Relaxed surfaces of HgAsNa (Fddd)

Miller indices refer to the conventional cell with roughly a = 10.5 Å, b = 12.0 Å, c = 10.5 Å. A slab's termination, or an adsorbate's site, needn't be the most stable one. Unless it was free, the lattice is the bulk crystal's, which may come from another functional.

A (010) slab (8 As, 8 Hg and 8 Na atoms), relaxed in r2SCAN+rVV10:
24
Lattice="7.1921 0 0 0.0754 7.1917 0 0 0 27.6457" pbc="T T F"
Na 5.435 3.749 7.604
Hg 1.839 3.751 8.462
As 0.062 1.991 8.833
As 3.619 5.506 8.839
Na 1.801 0.154 10.306
Na 5.398 0.153 10.517
Hg 7.003 3.617 10.791
Hg 3.864 3.879 10.796
As 3.54 1.797 12.185
As 0.137 5.697 12.182
Na 1.835 3.747 13.654
Hg 5.413 1.947 13.828
Hg 5.451 5.543 13.818
Na 1.797 0.151 13.992
As 0.099 2.101 15.464
As 3.577 5.393 15.46
Hg 3.826 0.283 16.849
Hg 6.965 0.021 16.855
Na 5.435 3.749 17.128
Na 1.838 3.75 17.34
As 3.581 1.911 18.807
As 0.1 5.587 18.813
Hg 1.801 0.155 19.184
Na 5.397 0.153 20.042

A (010) slab (8 As, 8 Hg and 8 Na atoms), relaxed in r2SCAN+rVV10 with the first 8 atoms held:
24
Lattice="7.1921 0 0 0.0754 7.1917 0 0 0 27.4925" pbc="T T F"
As 3.491 1.675 12.22
As 0.181 5.517 12.22
Na 1.836 3.596 13.67
Hg 5.413 1.798 13.823
Hg 5.451 5.394 13.823
Na 1.798 0 13.976
As 0.143 1.921 15.426
As 3.529 5.271 15.426
Hg 1.101 2.508 7.361
Hg 2.57 4.684 7.361
Na 5.432 3.596 7.69
As 6.801 1.523 9.103
As 4.063 5.669 9.103
Na 1.798 0 10.327
Hg 7.143 3.503 10.691
Hg 3.721 3.689 10.691
Na 5.394 0 10.968
Hg 3.624 0.072 16.951
Hg 7.239 7.119 16.951
Na 5.432 3.596 17.084
Na 1.836 3.596 17.269
As 3.574 1.802 18.704
As 0.098 5.39 18.704
Na 5.394 0 19.93
